Relaxed point defects in InO (I4/mmm)

Each is one defect in a periodic cell, named by the atoms that it adds and removes. Nearby atoms may have rearranged, and its site needn't be the most stable one. Unless it was free, the lattice is the bulk crystal's, which may come from another functional.

One In vacancy (In23O24, charge -1), loosely relaxed in r2SCAN:
47
Lattice="-5.8713 5.8713 -4.7535 -5.8713 -5.8713 -4.7535 -3.9142 3.9142 9.5069" pbc="T T T"
O -9.653 -0.006 -7.121
In -9.863 1.878 -6.218
In -13.646 1.91 -3.425
In -9.812 1.93 -3.421
In -5.874 -1.927 -3.323
In -5.884 1.928 -3.337
O -7.881 -1.915 -2.397
O -3.869 -1.908 -2.371
O -9.837 -0.008 -2.358
O -7.89 1.906 -2.41
O -3.876 1.907 -2.391
O -9.813 3.867 -2.43
O -5.88 -3.759 -2.34
O -5.887 0.002 -2.298
O -11.763 1.937 -2.346
O -5.884 3.756 -2.348
O -7.988 5.876 -2.275
In -7.776 -3.949 -1.475
In -7.781 3.947 -1.477
In -3.995 3.978 -1.468
In -7.882 0 -1.392
In -11.669 3.888 -1.355
In -3.935 0.006 -1.332
In -7.837 3.907 1.329
In -3.938 3.928 1.334
In -11.752 0.022 1.399
In -3.911 0.015 1.429
In -7.758 0.053 1.39
In -11.739 3.911 1.406
O -7.775 -1.956 2.387
O -9.738 0.007 2.427
O -5.865 0.009 2.448
O -11.702 1.917 2.384
O -7.82 1.968 2.404
O -3.947 2.015 2.369
O -9.777 3.907 2.37
O -5.906 3.925 2.372
O -11.703 5.907 2.381
O -7.843 5.86 2.376
O -9.739 7.826 2.422
In -9.723 -1.959 3.103
In -9.78 2.002 3.409
In -5.851 2 3.381
In -9.78 5.826 3.399
In -5.893 5.851 3.373
In -5.88 1.942 6.161
O -5.824 3.921 7.222

One In vacancy (In23O24, charge -3), loosely relaxed in r2SCAN:
47
Lattice="-5.8713 5.8713 -4.7535 -5.8713 -5.8713 -4.7535 -3.9142 3.9142 9.5069" pbc="T T T"
O -9.622 -0.005 -7.074
In -9.825 1.905 -6.243
In -9.802 -1.931 -3.444
In -9.824 1.918 -3.446
In -5.877 1.941 -3.353
In -5.87 -1.942 -3.342
O -9.826 3.85 -2.458
O -7.883 -1.901 -2.421
O -3.852 -1.921 -2.429
O -9.836 -0.009 -2.376
O -11.771 1.916 -2.391
O -7.898 1.896 -2.438
O -3.866 1.923 -2.435
O -5.867 0.003 -2.315
O -5.887 -3.709 -2.235
O -5.899 3.708 -2.242
O -8.047 5.868 -2.171
In -7.822 3.916 -1.457
In -3.964 3.959 -1.487
In -7.803 -3.93 -1.428
In -7.867 0.001 -1.386
In -3.865 0.004 -1.385
In -11.727 3.89 -1.403
In -7.863 3.892 1.339
In -11.68 -0.048 1.392
In -7.816 -0.012 1.407
In -3.892 0.014 1.402
In -11.738 3.907 1.377
In -7.862 7.863 1.363
O -7.761 -1.945 2.344
O -11.711 1.908 2.331
O -3.937 2.031 2.326
O -5.904 3.925 2.329
O -11.703 5.913 2.323
O -7.845 5.852 2.341
O -9.743 0.021 2.354
O -5.847 0.026 2.406
O -7.808 1.964 2.395
O -9.79 3.899 2.39
O -9.747 7.825 2.404
In -9.79 1.932 3.375
In -5.844 1.996 3.369
In -9.787 5.879 3.366
In -5.908 5.852 3.359
In -9.725 -1.943 3.71
In -5.792 2.018 6.158
O -5.826 3.926 7.165

One In vacancy (In23O24, charge -2, atomic moments summing to 0.6 μB), loosely relaxed in r2SCAN:
47
Lattice="-5.8713 5.8713 -4.7535 -5.8713 -5.8713 -4.7535 -3.9142 3.9142 9.5069" pbc="T T T"
O -9.637 -0.003 -7.124
In -9.836 1.89 -6.241
In -9.81 -1.93 -3.44
In -9.817 1.918 -3.442
In -5.871 -1.937 -3.332
In -5.877 1.93 -3.345
O -9.818 3.852 -2.456
O -7.886 -1.904 -2.417
O -3.853 -1.915 -2.41
O -9.84 -0.007 -2.364
O -11.773 1.929 -2.379
O -7.891 1.894 -2.427
O -3.867 1.914 -2.418
O -5.888 -3.728 -2.27
O -5.87 -0.001 -2.304
O -5.893 3.732 -2.296
O -8.031 5.873 -2.195
In -7.805 3.924 -1.465
In -3.975 3.974 -1.489
In -7.8 -3.93 -1.444
In -7.873 -0.002 -1.388
In -3.887 0.004 -1.364
In -11.699 3.889 -1.389
In -7.856 3.894 1.338
In -11.706 -0.024 1.393
In -7.797 0.01 1.403
In -3.896 0.014 1.414
In -11.724 3.906 1.386
In -7.838 7.839 1.356
O -3.945 2.028 2.334
O -5.911 3.926 2.348
O -11.692 5.911 2.342
O -7.785 -1.946 2.383
O -9.744 -0.001 2.394
O -5.854 0.015 2.418
O -11.701 1.909 2.351
O -7.817 1.957 2.403
O -9.781 3.898 2.396
O -7.853 5.859 2.352
O -9.745 7.846 2.436
In -9.724 -1.942 3.444
In -9.786 1.954 3.396
In -5.846 1.996 3.372
In -9.783 5.859 3.387
In -5.908 5.855 3.363
In -5.82 1.991 6.161
O -5.809 3.926 7.193

One O vacancy (In24O23, charge +2), loosely relaxed in r2SCAN:
47
Lattice="-5.8713 5.8713 -4.7535 -5.8713 -5.8713 -4.7535 -3.9142 3.9142 9.5069" pbc="T T T"
O -9.949 0.178 -7.119
In -9.811 -1.921 -6.127
In -9.608 1.961 -5.974
In -5.868 -1.792 -3.524
In -5.866 5.709 -3.508
In -5.865 1.961 -3.368
In -13.634 1.964 -3.277
In -9.728 1.97 -3.23
O -7.678 -2.125 -2.412
O -4.092 -2.139 -2.372
O -9.714 -0.066 -2.365
O -5.864 0.006 -2.422
O -5.858 3.909 -2.415
O -7.667 6.041 -2.388
O -11.67 1.975 -2.313
O -7.79 1.959 -2.291
O -3.937 1.957 -2.307
O -9.699 3.991 -2.342
In -7.781 -0.055 -1.376
In -11.699 -0.038 -1.369
In -3.946 -0.039 -1.377
In -11.714 3.971 -1.377
In -7.768 3.967 -1.356
In -7.841 -0.029 1.37
In -3.888 0.029 1.388
In -7.812 3.94 1.383
In -3.905 3.877 1.389
In -11.776 3.985 1.376
O -9.864 -0.017 2.327
O -5.872 0.001 2.326
O -7.867 1.941 2.317
O -11.83 2.031 2.334
O -9.787 3.941 2.335
O -9.789 7.813 2.312
O -7.826 -1.953 2.41
O -3.951 1.951 2.435
O -5.867 3.894 2.373
O -7.783 5.887 2.401
O -11.712 5.882 2.457
In -9.831 1.96 3.229
In -5.946 1.936 3.35
In -9.731 5.877 3.371
In -2.128 1.963 3.492
In -5.92 1.895 6.114
In -5.966 5.865 6.133
O -5.965 3.832 7.089
In -3.968 3.898 8.004

One O vacancy (In24O23, charge +1, atomic moments summing to 0.6 μB), loosely relaxed in r2SCAN:
47
Lattice="-5.8713 5.8713 -4.7535 -5.8713 -5.8713 -4.7535 -3.9142 3.9142 9.5069" pbc="T T T"
O -9.871 0.102 -7.114
In -9.709 1.957 -6.041
In -5.866 -1.914 -3.453
In -5.87 1.963 -3.378
In -5.869 5.842 -3.431
In -13.649 1.964 -3.323
In -9.746 1.967 -3.274
O -7.748 -2.051 -2.411
O -4.017 -2.065 -2.362
O -9.742 -0.045 -2.366
O -5.864 -0.013 -2.441
O -5.863 3.932 -2.434
O -7.75 5.962 -2.383
O -11.693 1.97 -2.328
O -7.796 1.958 -2.316
O -3.938 1.959 -2.336
O -9.732 3.965 -2.344
In -11.716 -0.023 -1.371
In -7.788 -0.038 -1.39
In -3.945 -0.021 -1.384
In -7.78 3.947 -1.371
In -3.943 3.934 -1.382
In -11.728 3.951 -1.371
In -7.839 -0.024 1.369
In -3.905 0.024 1.396
In -7.811 3.933 1.378
In -3.918 3.881 1.393
In -11.762 3.965 1.388
O -9.837 -0.013 2.338
O -5.878 -0.001 2.347
O -7.852 1.945 2.328
O -9.781 3.937 2.34
O -9.786 7.817 2.317
O -7.825 -1.956 2.399
O -11.801 2.004 2.352
O -3.927 1.954 2.448
O -5.871 3.897 2.384
O -7.794 5.883 2.388
O -11.733 5.881 2.453
In -9.81 1.959 3.279
In -5.924 1.938 3.366
In -2.008 1.962 3.424
In -9.749 5.879 3.364
In -5.904 1.913 6.127
In -5.936 5.869 6.136
O -5.939 3.862 7.101
In -3.952 3.901 8.051

One interstitial In atom (In25O24, charge +1), loosely relaxed in r2SCAN:
49
Lattice="-5.8713 5.8713 -4.7535 -5.8713 -5.8713 -4.7535 -3.9142 3.9142 9.5069" pbc="T T T"
In -11.703 0.039 -8.121
O -9.771 -0.008 -7.14
In -9.814 1.921 -6.161
In -9.779 -1.956 -6.138
In -7.821 3.914 -4.759
In -9.785 -1.954 -3.371
In -5.871 -1.962 -3.394
In -5.824 1.922 -3.374
In -13.692 1.952 -3.384
In -9.848 1.9 -3.342
O -5.878 -3.907 -2.384
O -7.823 -1.957 -2.392
O -3.907 -1.961 -2.372
O -9.794 -0.015 -2.35
O -5.872 -0.009 -2.404
O -7.828 1.958 -2.432
O -3.907 1.96 -2.371
O -9.79 3.905 -2.407
O -5.871 3.916 -2.409
O -7.83 5.862 -2.412
O -11.765 1.943 -2.342
In -7.824 -0.003 -1.404
In -3.954 0.027 -1.402
In -11.745 3.915 -1.383
In -7.829 3.904 -1.385
In -11.739 -0.001 1.385
In -7.801 0.029 1.361
In -3.967 0.047 1.418
In -11.732 3.908 1.373
In -7.813 3.889 1.365
O -7.799 -1.945 2.323
O -9.769 0.016 2.333
O -9.778 3.89 2.344
O -7.815 5.854 2.327
O -5.878 0.014 2.414
O -11.741 1.954 2.372
O -7.82 1.96 2.381
O -3.916 1.975 2.393
O -5.872 3.909 2.361
O -11.73 5.877 2.39
O -9.775 7.834 2.394
In -9.714 -1.901 3.324
In -9.727 5.818 3.32
In -9.78 1.951 3.361
In -5.878 1.98 3.378
In -1.961 1.96 3.361
In -5.891 5.841 3.377
In -5.861 1.964 6.118
O -5.862 3.91 7.166

One interstitial In atom (In25O24, charge +3), loosely relaxed in r2SCAN:
49
Lattice="-5.8713 5.8713 -4.7535 -5.8713 -5.8713 -4.7535 -3.9142 3.9142 9.5069" pbc="T T T"
In -11.739 0.011 -8.031
O -9.773 0.002 -7.162
In -9.776 1.951 -6.247
In -9.748 -1.951 -6.129
In -7.815 3.914 -4.757
In -5.904 -1.967 -3.396
In -9.786 -1.945 -3.375
In -13.693 1.958 -3.382
In -9.796 1.934 -3.285
In -5.852 1.955 -3.286
O -5.875 -3.915 -2.358
O -7.831 -1.958 -2.4
O -3.91 -1.965 -2.447
O -9.779 0 -2.383
O -5.87 -0.01 -2.397
O -11.742 1.957 -2.41
O -7.819 1.97 -2.372
O -3.909 1.961 -2.373
O -9.768 3.908 -2.373
O -7.834 5.859 -2.362
O -5.866 3.92 -2.336
In -3.924 -0.007 -1.488
In -7.834 -0.024 -1.381
In -11.746 3.907 -1.386
In -7.834 3.913 -1.305
In -11.731 0.021 1.365
In -7.825 0.007 1.374
In -11.707 3.889 1.359
In -7.817 3.905 1.416
In -3.933 0.012 1.454
O -3.914 1.959 2.339
O -11.726 5.878 2.339
O -7.824 -1.961 2.391
O -9.785 0 2.367
O -5.869 -0.011 2.355
O -7.831 1.948 2.382
O -11.735 1.956 2.382
O -9.779 3.907 2.392
O -5.86 3.923 2.357
O -7.825 5.877 2.385
O -9.797 7.83 2.364
In -9.767 -1.935 3.268
In -5.872 1.963 3.318
In -9.762 5.851 3.283
In -9.78 1.943 3.358
In -1.987 1.978 3.373
In -5.868 5.863 3.365
In -5.854 1.954 6.039
O -5.871 3.898 7.105

One interstitial In atom (In25O24, charge +2, atomic moments summing to 0.7 μB), loosely relaxed in r2SCAN:
49
Lattice="-5.8713 5.8713 -4.7535 -5.8713 -5.8713 -4.7535 -3.9142 3.9142 9.5069" pbc="T T T"
In -11.718 0.022 -8.079
O -9.772 -0.004 -7.146
In -9.801 1.934 -6.197
In -9.762 -1.955 -6.128
In -7.822 3.914 -4.759
In -9.782 -1.95 -3.377
In -5.889 -1.963 -3.396
In -13.692 1.954 -3.382
In -9.823 1.919 -3.314
In -5.834 1.94 -3.332
O -5.877 -3.913 -2.376
O -7.826 -1.956 -2.392
O -3.913 -1.963 -2.399
O -9.785 -0.007 -2.37
O -5.873 -0.006 -2.401
O -11.753 1.948 -2.374
O -7.823 1.968 -2.41
O -3.906 1.959 -2.369
O -9.777 3.908 -2.395
O -5.866 3.917 -2.375
O -7.831 5.856 -2.394
In -7.829 -0.009 -1.39
In -3.944 0.011 -1.438
In -11.744 3.913 -1.39
In -7.83 3.908 -1.344
In -11.735 0.006 1.374
In -7.814 0.021 1.362
In -3.95 0.031 1.434
In -11.72 3.901 1.371
In -7.817 3.896 1.387
O -7.81 -1.951 2.353
O -9.777 0.005 2.351
O -5.874 0.005 2.38
O -11.739 1.952 2.376
O -7.828 1.955 2.38
O -3.913 1.967 2.364
O -9.78 3.9 2.371
O -5.864 3.915 2.355
O -11.733 5.881 2.374
O -7.818 5.864 2.356
O -9.786 7.832 2.378
In -9.738 -1.921 3.294
In -5.876 1.974 3.348
In -9.743 5.837 3.3
In -9.781 1.947 3.359
In -1.973 1.966 3.365
In -5.877 5.848 3.372
In -5.862 1.96 6.083
O -5.869 3.901 7.146

One interstitial O atom (In24O25, charge +2), loosely relaxed in r2SCAN:
49
Lattice="-5.8713 5.8713 -4.7535 -5.8713 -5.8713 -4.7535 -3.9142 3.9142 9.5069" pbc="T T T"
In -11.73 0.102 -8.057
O -9.694 -0.024 -7.133
In -9.497 1.977 -6.421
O -7.842 1.998 -4.739
In -9.77 -1.96 -3.408
In -5.824 -2.004 -3.32
In -9.486 1.962 -3.09
In -6.162 2.016 -3.052
O -11.609 1.926 -2.594
O -4.064 2.019 -2.593
O -9.696 3.974 -2.481
O -7.791 -2.045 -2.415
O -9.651 -0.025 -2.407
O -5.942 -0.002 -2.411
O -7.847 6.021 -2.401
O -3.842 -1.878 -2.317
O -5.97 4.014 -2.338
O -5.723 -3.898 -2.124
O -7.831 2 -1.768
In -11.671 3.869 -1.47
In -11.685 0.062 -1.415
In -3.962 0.124 -1.405
In -3.931 3.89 -1.413
In -7.861 -3.879 -1.312
In -7.8 -0.195 -1.248
In -7.876 4.177 -1.237
In -11.711 0.04 1.347
In -11.702 3.728 1.274
In -3.938 0.119 1.367
In -7.889 7.848 1.447
In -7.794 -0.027 1.471
In -7.9 4.038 1.505
O -11.741 5.905 1.8
O -7.845 2.018 2.343
O -5.891 4.05 2.312
O -9.737 0.003 2.386
O -5.856 0.016 2.445
O -11.729 1.883 2.437
O -3.964 2.032 2.4
O -9.922 7.931 2.445
O -7.81 -2.012 2.477
O -9.876 3.931 2.511
O -7.963 5.985 2.623
In -10.087 5.94 3.12
In -5.906 2.064 3.315
In -9.802 -1.876 3.444
In -9.763 1.915 3.417
In -5.898 2.232 6.028
O -5.908 4.078 7.201

One interstitial O atom (In24O25, charge +4), loosely relaxed in r2SCAN:
49
Lattice="-5.8713 5.8713 -4.7535 -5.8713 -5.8713 -4.7535 -3.9142 3.9142 9.5069" pbc="T T T"
O -9.999 0.114 -7.221
In -9.852 2.006 -6.474
O -12.338 1.519 -4.868
O -11.131 2.404 -4.814
In -5.917 -1.62 -3.743
In -5.833 5.517 -3.707
In -5.869 1.944 -3.484
In -13.5 1.894 -3.005
In -9.912 1.983 -2.953
O -4.136 -2.041 -2.634
O -7.649 5.924 -2.63
O -7.663 -2.077 -2.547
O -9.772 -0.097 -2.475
O -5.91 0.052 -2.481
O -7.877 1.975 -2.478
O -5.845 3.831 -2.472
O -3.918 1.902 -2.419
O -9.781 4.032 -2.373
O -11.704 1.953 -1.905
In -3.951 -0.056 -1.48
In -7.815 -0.029 -1.471
In -3.916 3.861 -1.461
In -7.776 3.958 -1.46
In -11.775 4.135 -1.364
In -7.882 0.005 1.24
In -3.963 -0.01 1.246
In -7.833 3.912 1.263
In -3.937 3.854 1.261
In -11.793 3.987 1.313
O -9.714 7.749 2.138
O -5.919 0.052 2.195
O -11.846 2.01 2.2
O -7.908 1.951 2.219
O -5.861 3.807 2.226
O -9.827 3.965 2.208
O -7.797 -1.947 2.251
O -9.859 -0.038 2.27
O -3.898 1.908 2.378
O -7.749 5.779 2.389
O -11.791 5.928 2.456
In -1.931 1.91 2.983
In -9.861 1.968 3.102
In -5.963 1.922 3.256
In -9.758 5.836 3.295
In -5.821 5.619 3.414
In -5.872 1.903 5.977
In -5.948 5.802 6.072
O -5.934 3.762 7.044
In -3.944 3.863 7.88

One interstitial O atom (In24O25, charge -2), loosely relaxed in r2SCAN:
49
Lattice="-5.8713 5.8713 -4.7535 -5.8713 -5.8713 -4.7535 -3.9142 3.9142 9.5069" pbc="T T T"
In -11.714 0.02 -8.091
O -9.786 0.009 -7.117
In -9.766 -1.97 -6.131
In -9.758 2.107 -6.08
O -9.149 3.917 -4.723
In -5.915 -1.951 -3.408
In -9.729 2.113 -3.367
In -9.762 -1.947 -3.345
In -5.837 1.929 -3.342
In -13.663 1.961 -3.348
O -3.913 -1.964 -2.67
O -5.878 -3.872 -2.384
O -5.864 -0.034 -2.374
O -3.879 1.946 -2.416
O -5.826 3.902 -2.388
O -7.831 -1.947 -2.334
O -9.758 0.021 -2.325
O -11.745 2.003 -2.333
O -7.775 1.97 -2.327
O -7.766 5.847 -2.309
O -9.769 3.915 -2.033
In -7.808 -3.924 -1.371
In -3.854 -0.14 -1.357
In -11.685 0.034 -1.376
In -7.809 0.017 -1.37
In -11.776 3.929 -1.313
In -7.745 3.905 -1.326
In -3.825 -0.159 1.363
In -7.804 0.001 1.397
In -11.778 3.946 1.426
In -7.763 3.908 1.432
O -7.847 -1.945 2.388
O -9.78 0.01 2.376
O -5.852 -0.044 2.363
O -7.793 1.948 2.428
O -3.859 1.941 2.394
O -11.733 1.966 2.359
O -9.762 3.915 2.352
O -5.827 3.906 2.44
O -11.709 5.883 2.402
O -7.788 5.866 2.409
O -9.74 7.808 2.404
In -5.781 1.902 3.355
In -9.793 1.962 3.352
In -9.771 5.865 3.395
In -5.81 1.931 6.112
In -5.871 5.86 6.134
O -5.819 3.889 7.077
In -3.928 3.905 8.142

One interstitial O atom (In24O25, charge +1, atomic moments summing to 0.7 μB), loosely relaxed in r2SCAN:
49
Lattice="-5.8713 5.8713 -4.7535 -5.8713 -5.8713 -4.7535 -3.9142 3.9142 9.5069" pbc="T T T"
In -11.745 0.078 -8.094
O -9.716 -0.014 -7.205
In -9.577 1.984 -6.452
In -9.782 -1.931 -6.158
O -8.394 1.967 -4.765
In -5.85 -1.975 -3.359
In -9.772 -1.915 -3.377
In -6.041 2.012 -3.197
In -9.56 1.959 -3.064
O -11.645 1.936 -2.525
O -3.99 2.017 -2.458
O -7.796 -2.004 -2.388
O -3.857 -1.879 -2.419
O -5.901 -0.001 -2.417
O -9.719 3.971 -2.378
O -5.923 4.009 -2.361
O -7.842 5.987 -2.382
O -9.689 -0.019 -2.297
O -5.775 -3.89 -2.204
O -7.752 1.998 -1.919
In -11.724 0.05 -1.372
In -3.931 0.072 -1.403
In -11.696 3.887 -1.418
In -7.86 -3.877 -1.331
In -7.761 -0.118 -1.263
In -7.821 4.1 -1.256
In -11.677 3.803 1.289
In -11.728 0.047 1.369
In -7.788 -0.007 1.449
In -3.931 0.068 1.382
In -7.881 7.842 1.437
In -7.881 4.03 1.475
O -11.675 5.907 1.927
O -5.889 4.03 2.343
O -7.805 -1.99 2.445
O -9.737 0.016 2.376
O -11.711 1.928 2.414
O -7.826 2.017 2.354
O -3.952 2.022 2.365
O -5.859 0.019 2.452
O -9.835 3.939 2.5
O -7.919 5.966 2.547
O -9.873 7.914 2.458
In -5.882 2.051 3.336
In -10.018 5.933 3.291
In -9.791 -1.882 3.424
In -9.757 1.939 3.408
In -5.845 2.154 6.041
O -5.881 4.039 7.17

One interstitial O atom (In24O25, charge +3, atomic moments summing to 0.7 μB), loosely relaxed in r2SCAN:
49
Lattice="-5.8713 5.8713 -4.7535 -5.8713 -5.8713 -4.7535 -3.9142 3.9142 9.5069" pbc="T T T"
O -10.112 0.251 -7.074
In -10.068 2.124 -6.182
O -12.385 1.822 -5.118
O -9.764 3.448 -4.628
In -6.062 -1.679 -3.799
In -5.777 5.556 -3.71
In -5.861 1.908 -3.476
In -13.439 1.889 -3.289
In -9.793 2.181 -2.941
O -4.268 -2.148 -2.783
O -7.679 5.805 -2.749
O -7.813 -2.091 -2.621
O -9.788 0.008 -2.541
O -5.97 -0.018 -2.493
O -5.749 3.825 -2.524
O -3.924 1.783 -2.32
O -7.784 2.012 -2.344
O -11.689 2.01 -2.067
O -9.753 4.074 -1.87
In -4.01 -0.301 -1.588
In -7.881 -0.041 -1.484
In -3.926 3.826 -1.419
In -7.624 3.984 -1.363
In -11.901 4.042 -1.268
In -7.93 -0.068 1.222
In -7.791 3.916 1.321
In -3.995 3.869 1.273
In -3.964 -0.327 1.372
In -11.941 4.082 1.44
O -9.696 7.686 2.002
O -7.863 -2.001 2.215
O -5.963 -0.088 2.163
O -3.96 1.768 2.21
O -7.912 1.905 2.196
O -11.928 2.029 2.192
O -9.842 3.983 2.168
O -9.927 -0.089 2.263
O -7.704 5.82 2.349
O -5.83 3.799 2.36
O -11.873 5.935 2.559
In -2.02 1.827 2.909
In -9.903 1.966 3.023
In -5.943 1.818 3.22
In -9.755 5.873 3.248
In -5.802 5.749 3.384
In -5.932 1.743 5.966
In -6.009 5.742 6.09
O -5.979 3.624 7.031
In -3.96 3.746 7.831

One interstitial O atom (In24O25, charge -1, atomic moments summing to 0.7 μB), loosely relaxed in r2SCAN:
49
Lattice="-5.8713 5.8713 -4.7535 -5.8713 -5.8713 -4.7535 -3.9142 3.9142 9.5069" pbc="T T T"
In -11.684 0.022 -8.088
O -9.776 0.056 -7.052
In -9.744 -1.964 -6.121
In -9.778 2.123 -6.127
O -9.728 3.945 -4.741
In -5.927 -1.951 -3.409
In -9.751 -1.943 -3.354
In -13.655 1.956 -3.356
In -5.806 1.926 -3.342
In -9.752 2.116 -3.325
O -3.884 -1.97 -2.73
O -5.879 -3.868 -2.369
O -5.86 -0.036 -2.357
O -9.757 0.054 -2.371
O -7.76 1.99 -2.366
O -5.78 3.901 -2.396
O -7.846 -1.944 -2.32
O -3.864 1.903 -2.345
O -11.736 2.003 -2.339
O -7.746 5.822 -2.338
O -9.737 3.911 -1.999
In -3.867 -0.164 -1.417
In -11.677 0.026 -1.371
In -7.815 0.032 -1.378
In -11.777 3.933 -1.31
In -7.698 3.899 -1.306
In -3.842 -0.168 1.419
In -7.806 0.014 1.393
In -7.743 3.897 1.445
In -11.771 3.969 1.439
O -5.84 -0.043 2.344
O -3.847 1.902 2.324
O -11.748 1.97 2.342
O -9.756 3.917 2.346
O -7.83 -1.939 2.366
O -9.777 0.013 2.379
O -7.78 1.948 2.447
O -5.79 3.899 2.444
O -11.692 5.908 2.445
O -7.763 5.856 2.407
O -9.708 7.806 2.424
In -5.763 1.9 3.348
In -9.797 1.969 3.346
In -9.757 -1.958 3.388
In -1.945 1.935 3.374
In -9.73 5.855 3.399
In -5.757 1.924 6.094
In -5.861 5.845 6.151
O -5.801 3.863 7.111

In in place of one O atom (In25O23, charge +1), loosely relaxed in r2SCAN:
48
Lattice="-5.8713 5.8713 -4.7535 -5.8713 -5.8713 -4.7535 -3.9142 3.9142 9.5069" pbc="T T T"
In -11.684 0.072 -8.084
O -9.801 0.103 -7.038
In -9.611 1.967 -5.997
In -7.746 -3.916 -4.657
In -13.645 1.951 -3.369
In -5.839 1.958 -3.378
In -5.822 -1.998 -3.346
In -9.75 1.971 -3.241
O -7.814 -1.975 -2.371
O -5.84 -0.034 -2.419
O -5.833 3.957 -2.436
O -7.813 5.885 -2.367
O -3.93 -2.062 -2.323
O -9.761 0.017 -2.292
O -11.723 1.968 -2.337
O -7.757 1.961 -2.331
O -3.93 1.956 -2.317
O -9.76 3.907 -2.254
In -7.772 -0.005 -1.364
In -3.939 -0.047 -1.379
In -7.753 3.924 -1.363
In -3.954 3.955 -1.364
In -11.741 0.022 -1.323
In -11.769 3.905 -1.327
In -3.966 -0.072 1.446
In -7.815 -0.015 1.385
In -11.735 3.943 1.411
In -7.764 3.935 1.377
In -3.971 3.968 1.451
O -7.793 1.957 2.332
O -9.741 3.935 2.32
O -9.756 7.804 2.323
O -7.812 -1.967 2.363
O -9.792 0.003 2.375
O -5.884 -0.026 2.426
O -3.922 1.945 2.389
O -11.774 1.998 2.409
O -11.677 5.872 2.439
O -7.778 5.88 2.372
O -5.865 3.924 2.467
In -9.727 2.01 3.313
In -5.888 1.94 3.391
In -1.98 1.955 3.389
In -9.708 5.869 3.366
In -5.857 1.919 6.137
In -5.898 5.881 6.164
O -5.905 3.873 7.122
In -3.882 3.86 8.074

In in place of one O atom (In25O23, charge +3), loosely relaxed in r2SCAN:
48
Lattice="-5.8713 5.8713 -4.7535 -5.8713 -5.8713 -4.7535 -3.9142 3.9142 9.5069" pbc="T T T"
O -9.933 0.115 -7.184
In -9.535 1.868 -6.052
In -5.859 -1.811 -3.577
In -5.857 5.665 -3.558
In -5.869 1.916 -3.413
In -9.685 1.893 -3.285
O -5.865 3.866 -2.47
O -7.67 -2.169 -2.446
O -4.079 -2.179 -2.408
O -9.717 -0.113 -2.43
O -5.853 -0.034 -2.423
O -11.676 1.936 -2.427
O -3.922 1.934 -2.397
O -9.698 3.949 -2.435
O -7.657 6.005 -2.427
O -7.783 1.919 -2.319
In -3.868 -0.012 -1.467
In -7.822 -0.06 -1.432
In -11.716 3.921 -1.429
In -7.767 3.931 -1.402
In -3.94 3.91 -1.436
In -5.829 -2.002 -0.051
In -7.903 -0.024 1.35
In -3.824 0.027 1.34
In -3.911 3.837 1.319
In -11.762 3.912 1.303
In -7.817 3.899 1.333
In -7.842 7.742 1.463
O -5.87 -0.061 2.221
O -7.834 -2 2.327
O -9.87 -0.038 2.307
O -7.871 1.912 2.283
O -11.824 1.991 2.289
O -9.79 3.89 2.276
O -5.866 3.856 2.311
O -11.693 5.82 2.34
O -9.82 7.764 2.322
O -3.967 1.918 2.362
O -7.801 5.826 2.383
In -9.841 1.942 3.204
In -5.949 1.894 3.286
In -9.757 5.802 3.339
In -5.83 5.792 3.317
In -2.179 1.902 3.454
In -5.906 1.852 6.046
In -5.941 5.861 6.056
O -5.938 3.812 6.985
In -3.974 3.869 7.963

In in place of one O atom (In25O23, charge +5), loosely relaxed in r2SCAN:
48
Lattice="-5.8713 5.8713 -4.7535 -5.8713 -5.8713 -4.7535 -3.9142 3.9142 9.5069" pbc="T T T"
O -9.89 0.139 -7.067
In -9.781 -1.951 -6.171
In -9.548 1.96 -5.961
In -5.717 -1.745 -3.516
In -5.726 5.675 -3.476
In -5.896 1.962 -3.37
In -13.617 1.962 -3.199
In -9.72 1.971 -3.248
O -7.578 -2.452 -2.67
O -7.59 6.314 -2.59
O -9.652 -0.103 -2.376
O -5.893 -0.009 -2.367
O -3.946 1.958 -2.359
O -5.877 3.924 -2.37
O -9.646 4.022 -2.352
O -4.034 -2.092 -2.307
O -11.621 1.975 -2.305
O -7.801 1.966 -2.261
In -3.919 -0.008 -1.439
In -11.684 -0.011 -1.34
In -7.788 0.04 -1.306
In -11.699 3.94 -1.319
In -7.771 3.897 -1.298
In -1.969 1.919 0.507
In -7.831 -0.059 1.402
In -4.015 3.909 1.439
In -11.713 3.972 1.392
In -7.812 3.979 1.413
In -3.991 0.001 1.464
O -7.836 1.938 2.296
O -9.834 -0.018 2.353
O -5.885 -0.019 2.362
O -11.788 2.013 2.382
O -9.754 3.942 2.373
O -5.884 3.915 2.407
O -11.688 5.877 2.443
O -9.777 7.824 2.373
O -7.804 -1.962 2.472
O -3.958 1.958 2.473
O -7.772 5.902 2.456
In -9.772 1.968 3.207
In -5.978 1.942 3.401
In -9.73 5.879 3.398
In -2.158 1.971 3.638
In -5.858 1.899 6.125
In -5.92 5.873 6.114
O -5.936 3.854 7.108
In -3.945 3.898 7.994

In in place of one O atom (In25O23, charge -1), loosely relaxed in r2SCAN:
48
Lattice="-5.8713 5.8713 -4.7535 -5.8713 -5.8713 -4.7535 -3.9142 3.9142 9.5069" pbc="T T T"
In -11.66 0.022 -8.15
O -9.825 0.004 -7.047
In -10.069 1.943 -6.028
In -7.609 -3.91 -4.743
In -5.838 -1.951 -3.411
In -13.626 1.914 -3.372
In -5.878 1.964 -3.394
In -9.711 1.986 -3.28
O -5.871 -0.001 -2.437
O -3.943 1.948 -2.391
O -5.837 3.931 -2.445
O -7.76 5.881 -2.418
O -7.76 -1.986 -2.324
O -4.002 -1.99 -2.31
O -9.729 -0.012 -2.303
O -11.687 1.972 -2.302
O -7.763 1.981 -2.276
O -9.75 3.955 -2.232
In -7.526 -3.947 -1.351
In -7.769 -0.003 -1.352
In -3.956 -0.004 -1.371
In -3.941 3.898 -1.356
In -7.739 3.956 -1.363
In -11.687 0.024 -1.317
In -11.755 3.913 -1.329
In -7.81 -0.007 1.399
In -11.81 3.999 1.435
In -7.726 3.986 1.385
In -3.936 -0.007 1.473
In -3.907 3.889 1.503
O -9.759 4.004 2.238
O -7.811 -1.995 2.349
O -7.791 1.996 2.312
O -9.787 7.747 2.269
O -9.768 0.004 2.419
O -5.897 -0.007 2.43
O -11.749 2.013 2.374
O -7.763 5.887 2.449
O -3.849 1.928 2.517
O -5.84 3.908 2.493
O -11.845 5.87 2.547
In -9.729 2.089 3.264
In -5.868 1.938 3.424
In -9.787 5.871 3.359
In -5.957 1.851 6.176
In -5.876 5.873 6.182
O -5.903 3.836 7.099
In -3.893 3.802 8.023
